Relaxed surfaces of In7Sb7Na (P3m1)

Miller indices refer to the conventional cell with roughly a = 4.6 Å, c = 54.9 Å. A slab's termination, or an adsorbate's site, needn't be the most stable one. Unless it was free, the lattice is the bulk crystal's, which may come from another functional.

A (11-20) slab (70 In, 10 Na and 70 Sb atoms), relaxed in r2SCAN+rVV10:
150
Lattice="8.0061 0 0 0 55.0871 0 0 0 24.0646" pbc="T T F"
Na 1.367 49.216 7.031
Na 6.347 51.208 7.019
Sb 6.855 2.332 7.122
Sb 1.482 6.096 7.142
Sb 4.135 9.851 7.141
Sb 6.79 13.624 7.133
Sb 1.45 17.38 7.138
Sb 4.113 21.143 7.137
Sb 6.777 24.906 7.138
Sb 1.436 28.667 7.137
Sb 4.096 32.434 7.14
Sb 6.758 36.188 7.137
Sb 1.405 39.962 7.144
Sb 4.08 43.637 7.126
Sb 1.16 52.385 7.215
Sb 6.586 47.801 7.254
In 3.392 53.94 7.801
In 4.342 46.283 7.949
In 4.347 1.511 7.952
In 7.037 4.998 7.966
In 1.676 8.768 7.96
In 4.34 12.523 7.962
In 6.998 16.293 7.959
In 1.659 20.051 7.962
In 4.322 23.814 7.961
In 6.986 27.576 7.961
In 1.643 31.337 7.961
In 4.301 35.105 7.965
In 6.961 38.856 7.963
In 1.596 42.627 7.986
In 7.893 1.348 9.649
In 5.244 9.054 9.641
In 7.901 12.844 9.635
In 2.56 16.597 9.641
In 5.223 20.364 9.641
In 7.888 24.126 9.641
In 2.546 27.889 9.64
In 5.209 31.653 9.641
In 7.875 35.413 9.639
In 2.522 39.191 9.648
In 5.214 42.935 9.649
In 7.848 46.783 9.601
Na 5.328 49.322 9.606
Na 2.496 51.103 9.62
Sb 5.219 52.536 9.627
In 7.966 53.62 9.599
In 2.569 5.341 9.664
Sb 7.915 10.015 9.736
Sb 2.578 13.767 9.745
Sb 5.238 17.534 9.745
Sb 7.903 21.296 9.744
Sb 2.561 25.059 9.744
Sb 5.225 28.823 9.744
Sb 7.889 32.583 9.744
Sb 2.544 36.358 9.746
Sb 7.867 43.939 9.739
Sb 2.576 47.744 9.665
Sb 2.521 2.515 9.807
Sb 5.268 6.222 9.751
Sb 5.209 40.105 9.75
In 3.97 1.457 12.032
Sb 6.66 2.388 12.032
In 6.629 5.227 12.032
Sb 1.28 6.246 12.032
In 1.269 9.076 12.032
Sb 3.969 9.963 12.032
In 3.943 12.8 12.032
Sb 6.628 13.737 12.032
In 6.602 16.572 12.032
Sb 1.284 17.498 12.032
In 1.26 20.333 12.032
Sb 3.947 21.262 12.032
In 3.924 24.097 12.032
Sb 6.612 25.025 12.032
In 6.589 27.86 12.032
Sb 1.27 28.787 12.032
In 1.246 31.621 12.032
Sb 3.932 32.552 12.032
In 3.907 35.388 12.032
Sb 6.598 36.306 12.032
In 6.578 39.139 12.032
Sb 1.244 40.106 12.032
In 1.202 42.949 12.032
Sb 3.91 43.827 12.032
In 3.902 46.654 12.032
Sb 6.567 47.754 12.032
Na 1.249 49.257 12.032
Na 6.496 51.21 12.032
Sb 1.221 52.489 12.032
In 3.867 53.723 12.032
Sb 2.521 2.515 14.258
Sb 5.268 6.222 14.313
Sb 7.915 10.015 14.328
Sb 2.578 13.767 14.32
Sb 5.238 17.534 14.32
Sb 7.903 21.296 14.321
Sb 2.561 25.059 14.321
Sb 5.225 28.823 14.321
Sb 7.889 32.583 14.321
Sb 2.544 36.358 14.318
Sb 5.209 40.105 14.314
Sb 7.867 43.939 14.326
In 7.893 1.348 14.416
In 2.569 5.341 14.401
In 5.244 9.054 14.424
In 7.901 12.844 14.429
In 2.56 16.597 14.424
In 5.223 20.364 14.424
In 7.888 24.126 14.424
In 2.546 27.889 14.424
In 5.209 31.653 14.424
In 7.875 35.413 14.425
In 2.522 39.191 14.416
In 5.214 42.935 14.415
Sb 2.576 47.744 14.4
Na 2.496 51.103 14.444
Sb 5.219 52.536 14.438
In 7.848 46.783 14.464
Na 5.328 49.322 14.459
In 7.966 53.62 14.466
In 4.347 1.511 16.113
In 7.037 4.998 16.098
In 1.676 8.768 16.104
In 4.34 12.523 16.103
In 6.998 16.293 16.105
In 1.659 20.051 16.103
In 4.322 23.814 16.104
In 6.986 27.576 16.103
In 1.643 31.337 16.104
In 4.301 35.105 16.099
In 6.961 38.856 16.102
In 1.596 42.627 16.078
In 4.342 46.283 16.116
In 3.392 53.94 16.264
Sb 6.586 47.801 16.81
Sb 6.855 2.332 16.942
Sb 1.482 6.096 16.922
Sb 4.135 9.851 16.924
Sb 6.79 13.624 16.931
Sb 1.45 17.38 16.926
Sb 4.113 21.143 16.927
Sb 6.777 24.906 16.927
Sb 1.436 28.667 16.928
Sb 4.096 32.434 16.925
Sb 6.758 36.188 16.928
Sb 1.405 39.962 16.92
Sb 4.08 43.637 16.938
Sb 1.16 52.385 16.85
Na 1.367 49.216 17.034
Na 6.347 51.208 17.045

A (0001) slab (14 In, 2 Na and 14 Sb atoms), relaxed in r2SCAN+rVV10 with the first 24 atoms held:
30
Lattice="4.6223 0 0 -2.3112 4.003 0 0 0 67.9871" pbc="T T F"
In 0 0 12.773
Sb 0 2.669 13.724
In 0 2.669 16.543
Sb 2.311 1.334 17.482
In 2.311 1.334 20.3
Sb 0 0 21.24
In 0 0 24.059
Sb 0 2.669 24.999
In 0 2.669 27.817
Sb 2.311 1.334 28.757
In 2.311 1.334 31.575
Sb 0 0 32.515
In 0 0 35.333
Sb 0 2.669 36.273
In 0 2.669 39.091
Sb 2.311 1.334 40.031
In 2.311 1.334 42.849
Sb 0 0 43.79
In 0 0 46.607
Sb 0 2.669 47.548
In 0 2.669 50.365
Sb 2.311 1.334 51.307
In 2.311 1.334 54.123
Sb 0 0 55.056
Na 0 2.669 7.346
Sb 2.311 1.334 8.782
In 0 0 9.971
In 0 0 57.869
Sb 0 2.669 59.006
Na 2.311 1.334 60.546

A (11-21) slab (70 In, 10 Na and 70 Sb atoms), relaxed in r2SCAN+rVV10 with the first 55 atoms held:
150
Lattice="8.0061 0 0 4.003 55.1355 0 0 0 26.2482" pbc="T T F"
Sb 4.003 32.356 11.019
In 4.003 35.17 11.137
Sb 6.672 36.111 11.177
In 6.672 38.925 11.295
Sb 9.34 39.866 11.334
In 9.34 42.68 11.452
Sb 4.003 43.613 11.492
In 4.003 46.418 11.609
Sb 6.672 47.528 11.656
Na 9.34 49.128 11.723
Na 6.672 51.047 11.803
Sb 9.34 52.367 11.859
In 4.003 53.607 11.911
In 8.006 1.269 12.028
Sb 2.669 2.22 12.068
In 2.669 5.036 12.186
Sb 5.337 5.974 12.226
In 5.337 8.79 12.344
Sb 8.006 9.729 12.383
In 8.006 12.545 12.501
Sb 2.669 13.484 12.541
In 2.669 16.3 12.659
Sb 5.337 17.239 12.698
In 5.337 20.055 12.816
Sb 8.006 20.994 12.856
In 8.006 23.81 12.974
Sb 2.669 24.749 13.013
In 2.669 27.564 13.131
Sb 5.337 28.504 13.171
In 5.337 31.319 13.289
Sb 8.006 32.259 13.328
In 8.006 35.074 13.446
Sb 2.669 36.014 13.486
In 10.675 38.828 13.604
Sb 5.337 39.769 13.643
In 5.337 42.583 13.762
Sb 8.006 43.516 13.801
In 8.006 46.321 13.918
Sb 10.675 47.431 13.965
Na 5.337 49.032 14.032
Na 10.675 50.95 14.113
Sb 5.337 52.27 14.168
In 8.006 53.51 14.22
In 4.003 1.172 14.337
Sb 6.672 2.123 14.377
In 6.672 4.939 14.495
Sb 1.334 5.877 14.535
In 1.334 8.693 14.653
Sb 4.003 9.632 14.692
In 4.003 12.448 14.81
Sb 6.672 13.387 14.85
In 6.672 16.203 14.968
Sb 1.334 17.142 15.007
In 9.34 19.958 15.126
Sb 4.003 20.897 15.165
Sb 2.995 2.433 7.095
Sb 5.566 6.158 7.275
Sb 8.208 9.869 7.461
Sb 2.863 13.595 7.635
Sb 5.528 17.335 7.797
Sb 8.193 21.08 7.955
In 3.119 5.099 8.097
Sb 2.852 24.829 8.117
In 0.571 2.133 8.243
In 5.74 8.801 8.242
Sb 5.526 28.561 8.268
In 8.407 12.503 8.416
Sb 8.225 32.317 8.422
In 3.069 16.23 8.58
Sb 2.92 36.043 8.635
In 5.735 19.97 8.738
Sb 5.589 39.792 8.791
In 8.4 23.717 8.893
Sb 8.255 43.55 8.95
In 3.061 27.467 9.053
In 5.766 31.201 9.182
Na 5.451 49.208 9.183
Na 10.49 51.016 9.243
Sb 10.738 47.685 9.349
In 8.45 34.95 9.356
Sb 5.191 52.451 9.443
In 3.121 38.688 9.53
In 3.867 1.297 9.63
In 5.786 42.434 9.692
In 6.607 5.31 9.786
Sb 6.481 2.454 9.928
Sb 1.316 6.144 9.939
In 1.28 8.99 9.946
In 8.469 46.167 9.89
In 7.597 53.687 10.03
Sb 3.972 9.882 10.107
In 3.953 12.719 10.114
Sb 6.641 13.626 10.266
In 6.624 16.462 10.274
Sb 1.303 17.374 10.422
In 9.29 20.209 10.432
Sb 3.97 21.12 10.577
In 3.953 23.955 10.591
Sb 6.637 24.87 10.733
In 6.625 27.705 10.751
Sb 9.307 28.627 10.891
In 9.311 31.462 10.913
Sb 6.635 24.671 15.297
In 3.957 23.73 15.356
In 6.622 27.497 15.516
Sb 9.302 28.432 15.452
Sb 3.965 32.194 15.605
In 9.291 31.257 15.673
In 3.952 35.021 15.834
Sb 6.635 35.952 15.764
Sb 9.304 39.707 15.916
In 6.618 38.779 15.993
In 9.326 42.536 16.145
Sb 3.972 43.541 16.066
In 0.391 0.69 16.166
In 3.136 4.523 16.225
Sb 6.654 47.362 16.306
In 5.789 8.308 16.396
In 3.922 46.391 16.37
Na 9.424 48.981 16.45
In 8.463 12.064 16.546
Sb 9.249 52.209 16.497
Na 6.587 50.794 16.607
In 3.125 15.819 16.704
In 3.968 53.075 16.732
Sb 2.887 1.821 16.9
In 5.791 19.57 16.86
In 8.411 23.348 17.008
Sb 5.59 5.607 17.055
Sb 8.256 9.358 17.212
In 3.06 27.116 17.179
In 5.725 30.875 17.334
Sb 2.92 13.11 17.372
Sb 5.59 16.861 17.532
In 8.392 34.63 17.493
In 3.049 38.382 17.649
Sb 8.25 20.633 17.682
In 5.689 42.147 17.771
Sb 2.852 24.41 17.888
In 8.403 45.815 17.949
Sb 5.514 28.17 18.049
Sb 8.181 31.924 18.206
Sb 2.84 35.679 18.369
Sb 5.496 39.449 18.519
In 7.465 53.906 18.617
Sb 8.163 43.132 18.674
Sb 10.624 47.3 18.727
Na 5.305 48.797 19.019
Sb 5.185 51.915 19.011
Na 10.333 50.863 19.149

A (11-22) slab (70 In, 10 Na and 70 Sb atoms), relaxed in r2SCAN+rVV10 with the first 55 atoms held:
150
Lattice="8.0061 0 0 0 55.2807 0 0 0 26.2036" pbc="T T F"
Sb 4.003 43.401 11.048
In 2.669 16.064 11.073
Sb 5.337 17.001 11.152
In 4.003 46.199 11.283
In 5.337 19.809 11.388
Sb 6.672 47.306 11.376
Sb 0 20.746 11.466
Na 1.334 48.903 11.51
In 0 23.554 11.702
Na 6.672 50.816 11.67
Sb 2.669 24.491 11.781
Sb 1.334 52.133 11.781
In 4.003 53.37 11.884
In 2.669 27.299 12.016
In 4.003 0.879 12.119
Sb 5.337 28.236 12.095
Sb 6.672 1.828 12.198
In 5.337 31.043 12.33
In 6.672 4.636 12.434
Sb 0 31.981 12.409
Sb 1.334 5.572 12.512
In 0 34.788 12.645
In 1.334 8.38 12.748
Sb 2.669 35.726 12.723
Sb 4.003 9.317 12.827
In 2.669 38.533 12.959
Sb 5.337 39.472 13.038
In 4.003 12.126 13.062
Sb 6.672 13.062 13.141
In 5.337 42.278 13.273
In 6.672 15.871 13.376
Sb 0 43.208 13.351
Sb 1.334 16.807 13.455
In 0 46.006 13.586
In 1.334 19.616 13.691
Sb 2.669 47.113 13.679
Sb 4.003 20.552 13.769
Na 5.337 48.71 13.813
In 4.003 23.361 14.005
Na 2.669 50.623 13.973
Sb 6.672 24.297 14.084
Sb 5.337 51.94 14.084
In 0 53.177 14.188
In 6.672 27.105 14.319
In 0 0.686 14.422
Sb 1.334 28.043 14.398
Sb 2.669 1.634 14.501
In 1.334 30.85 14.633
In 2.669 4.443 14.737
Sb 4.003 31.788 14.712
Sb 5.337 5.379 14.815
In 4.003 34.595 14.948
Sb 6.672 35.533 15.026
In 5.337 8.187 15.051
Sb 0 9.124 15.13
Sb 6.989 2.246 7.24
Sb 5.6 28.522 7.226
In 2.745 28.946 7.446
Sb 1.562 5.953 7.571
Sb 0.335 32.217 7.573
Sb 2.895 36.015 7.839
Sb 4.203 9.642 7.904
Sb 5.536 39.734 8.14
Sb 6.872 13.343 8.229
In 5.883 31.083 8.274
In 4.566 1.903 8.373
In 7.121 4.869 8.354
Sb 0.222 43.479 8.452
In 1.733 8.557 8.648
Sb 1.592 17.028 8.605
In 0.462 34.834 8.582
Sb 4.243 20.76 8.929
In 3.074 38.603 8.883
In 4.407 12.239 8.965
Na 5.455 49.081 8.975
Sb 2.734 47.568 9.079
Na 2.483 50.88 9.108
Sb 6.906 24.526 9.244
In 5.767 42.323 9.17
In 7.119 15.934 9.286
Sb 5.188 52.314 9.374
In 0.456 46.035 9.538
In 1.785 19.631 9.628
In 7.868 1.006 9.721
In 6.493 27.302 9.662
Sb 1.222 28.311 9.817
In 4.465 23.37 9.928
In 2.6 5.009 10.047
In 1.3 31.142 10.04
In 7.588 53.531 10.013
Sb 2.473 2.149 10.074
Sb 3.997 32.144 10.094
Sb 5.314 5.831 10.236
In 3.957 34.984 10.276
In 5.275 8.677 10.359
Sb 6.647 35.911 10.432
Sb 7.97 9.55 10.558
In 6.621 38.745 10.584
In 7.942 12.385 10.684
Sb 1.297 39.677 10.76
Sb 2.633 13.25 10.867
In 1.308 42.505 10.906
In 6.624 38.354 15.337
Sb 1.298 39.304 15.311
In 7.977 11.949 15.432
Sb 2.643 12.909 15.418
In 1.322 42.119 15.649
Sb 3.969 43.14 15.616
Sb 5.313 16.664 15.73
In 2.632 15.73 15.755
In 3.921 45.967 16.037
Sb 6.651 46.952 16.017
In 5.31 19.484 16.069
Sb 7.973 20.464 16.059
In 3.132 26.79 16.14
In 4.393 0.143 16.231
Na 1.411 48.536 16.207
In 7.154 3.972 16.445
Sb 2.542 24.064 16.36
In 5.825 30.337 16.361
Na 6.582 50.328 16.441
Sb 1.242 51.777 16.421
In 7.81 23.297 16.451
In 0.451 34.126 16.667
In 3.965 52.655 16.667
In 1.798 7.743 16.772
Sb 6.892 1.23 17.01
Sb 5.677 27.486 17.012
In 3.066 37.897 16.963
In 4.432 11.523 17.064
Sb 0.286 31.395 17.236
Sb 1.602 5.012 17.324
In 5.69 41.67 17.257
In 7.095 15.292 17.394
Sb 2.909 35.166 17.532
Sb 4.257 8.781 17.628
In 0.396 45.336 17.597
In 1.75 19.078 17.714
Sb 5.502 38.949 17.884
Sb 6.88 12.55 17.985
In 4.448 22.821 18.009
Sb 0.157 42.629 18.2
Sb 1.538 16.329 18.309
Sb 2.618 46.798 18.432
In 7.372 53.378 18.422
Sb 6.487 24.626 18.539
Sb 4.218 20.084 18.63
Na 5.338 48.224 18.783
Sb 5.178 51.367 18.891
Na 2.33 50.246 18.985
